Relaxed surfaces of TbNiGe2 (Cmcm)

Miller indices refer to the conventional cell with roughly a = 4.1 Å, b = 16.5 Å, c = 4.1 Å. A slab's termination, or an adsorbate's site, needn't be the most stable one. Unless it was free, the lattice is the bulk crystal's, which may come from another functional.

A (131) slab (16 Ge, 8 Ni and 8 Tb atoms), relaxed in PBEsol:
32
Lattice="5.7896 0 0 -1.5132 9.3163 0 0 0 24.536" pbc="T T F"
Ni 2.111 0.297 8.081
Ge 0.432 4.188 8.192
Ge -0.984 7.937 8.234
Ge 2.225 7.978 8.248
Tb 5.058 1.428 8.433
Ge 2.19 2.512 8.525
Tb 3.509 5.257 8.759
Ni 0.644 6.332 8.989
Ni 3.526 8.364 10.305
Ge 3.506 2.976 10.709
Tb 2.133 0.107 10.754
Ge -0.738 6.707 10.925
Ge 2.017 6.694 10.918
Tb 0.649 3.961 11.23
Ge 4.994 1.058 11.342
Ni 3.538 5.05 11.696
Ni 0.651 6.964 12.84
Ge 0.708 1.64 13.194
Tb 3.54 8.053 13.306
Ge 2.171 5.321 13.618
Ge 4.927 5.307 13.611
Tb 3.569 2.59 13.782
Ge 0.683 9.038 13.827
Ni 0.662 3.65 14.231
Ni 3.544 5.683 15.547
Tb 0.68 6.757 15.777
Ge 3.512 0.186 16.011
Tb 0.644 1.27 16.103
Ge 1.964 4.036 16.288
Ge -0.617 4.077 16.302
Ge 3.757 7.826 16.344
Ni 3.591 2.4 16.455

A (001) slab (12 Ge, 6 Ni and 6 Tb atoms), relaxed in PBEsol:
24
Lattice="4.0628 0 0 -2.0314 8.2427 0 0 0 25.6919" pbc="T T F"
Ge 2.031 4.074 7.529
Ge 0 7.628 7.631
Ni 0 5.292 7.758
Tb 0 1.814 7.87
Ge 0 4.128 9.738
Tb 2.032 6.455 9.702
Ge 2.03 0.654 9.754
Ni 2.032 2.949 9.756
Tb 0 1.8 11.831
Ge 2.031 4.093 11.821
Ni 0 5.287 11.787
Ge 0 7.551 11.828
Ge 2.031 0.691 13.864
Ni 2.032 2.956 13.905
Ge 0 4.15 13.871
Tb 2.032 6.443 13.861
Ni 0 5.294 15.936
Ge 0.001 7.589 15.938
Tb 0 1.788 15.99
Ge 2.031 4.115 15.954
Tb 2.032 6.428 17.822
Ni 2.032 2.95 17.934
Ge 2.031 0.615 18.061
Ge 0 4.169 18.163

A (110) slab (12 Ge, 6 Ni and 6 Tb atoms), relaxed in PBEsol:
24
Lattice="4.1248 0 0 0 8.4893 0 0 0 26.3626" pbc="T T F"
Tb 1.031 2.76 7.993
Ge 3.094 4.942 7.999
Ni 1.031 5.959 8.504
Ge 1.031 8.254 8.636
Ge 3.094 1.026 9.522
Ni 3.094 3.305 9.908
Ge 1.031 4.466 10.251
Tb 3.094 6.711 10.666
Tb 1.031 1.704 11.69
Ge 3.094 3.997 12.174
Ni 1.031 5.135 12.48
Ge 1.031 7.367 12.877
Ge 3.094 0.15 13.486
Ni 3.094 2.382 13.882
Ge 1.031 3.52 14.188
Tb 3.094 5.813 14.673
Tb 1.031 0.807 15.696
Ge 3.094 3.051 16.111
Ni 1.031 4.212 16.455
Ge 1.031 6.491 16.84
Ge 3.094 7.753 17.726
Ni 3.094 1.558 17.859
Ge 1.031 2.575 18.364
Tb 3.094 4.757 18.369

A (111) slab (32 Ge, 16 Ni and 16 Tb atoms), relaxed in PBEsol:
64
Lattice="8.4893 0 0 -1.9443 11.4149 0 0 0 26.7887" pbc="T T F"
Ge 4.412 1.556 7.802
Ge 3.954 4.218 7.787
Ge 0.05 5.363 8.59
Ge -0.93 11.033 8.595
Tb 1.696 2.474 8.896
Ni 2.287 5.411 8.899
Tb 0.73 8.224 8.903
Ni 1.31 11.26 8.873
Ge 6.405 9.02 9.348
Ni 5.238 3.053 9.429
Tb 6.753 0.367 9.548
Ge 7.436 3.421 9.617
Tb 5.785 6.034 9.567
Ni 4.194 8.769 9.564
Ge 3.006 7.017 10.402
Ge 2.5 10.019 10.42
Ge 4.02 1.376 10.518
Ge 3.53 4.235 10.527
Ge -0.84 8.001 11.404
Ge 0.163 2.28 11.508
Tb 0.763 5.258 11.631
Tb -0.204 10.963 11.611
Ni 1.416 8.296 11.708
Ni 2.408 2.578 11.756
Ni 5.116 0.103 12.149
Ni 4.132 5.826 12.146
Tb 4.787 8.842 12.306
Tb 5.805 3.152 12.373
Ge 7.343 0.434 12.501
Ge 6.367 6.173 12.514
Ge 3.522 1.316 13.423
Ge 3.056 4.134 13.421
Ge 2.516 7.027 13.367
Ge 2.051 9.845 13.366
Ge -0.795 4.987 14.274
Ge -1.77 10.727 14.288
Tb -0.232 8.008 14.416
Tb 0.786 2.318 14.483
Ni 1.441 5.334 14.643
Ni 0.457 11.057 14.64
Ni 3.165 8.582 15.033
Ni 4.157 2.864 15.081
Tb 5.777 0.198 15.178
Tb 4.809 5.902 15.158
Ge 5.41 8.881 15.28
Ge 6.413 3.16 15.385
Ge 2.042 6.925 16.262
Ge 1.553 9.784 16.271
Ge 3.073 1.141 16.369
Ge 2.567 4.143 16.387
Ni 1.379 2.391 17.225
Tb -0.212 5.127 17.222
Ge 6.626 7.739 17.172
Tb -1.18 10.793 17.241
Ge 7.657 2.14 17.441
Ni 0.335 8.108 17.359
Tb 4.842 2.936 17.886
Ni 3.286 5.749 17.89
Tb 3.877 8.687 17.892
Ni 2.318 11.316 17.916
Ge 6.503 0.127 18.194
Ge 5.523 5.797 18.199
Ge 1.619 6.942 19.002
Ge 1.161 9.604 18.987
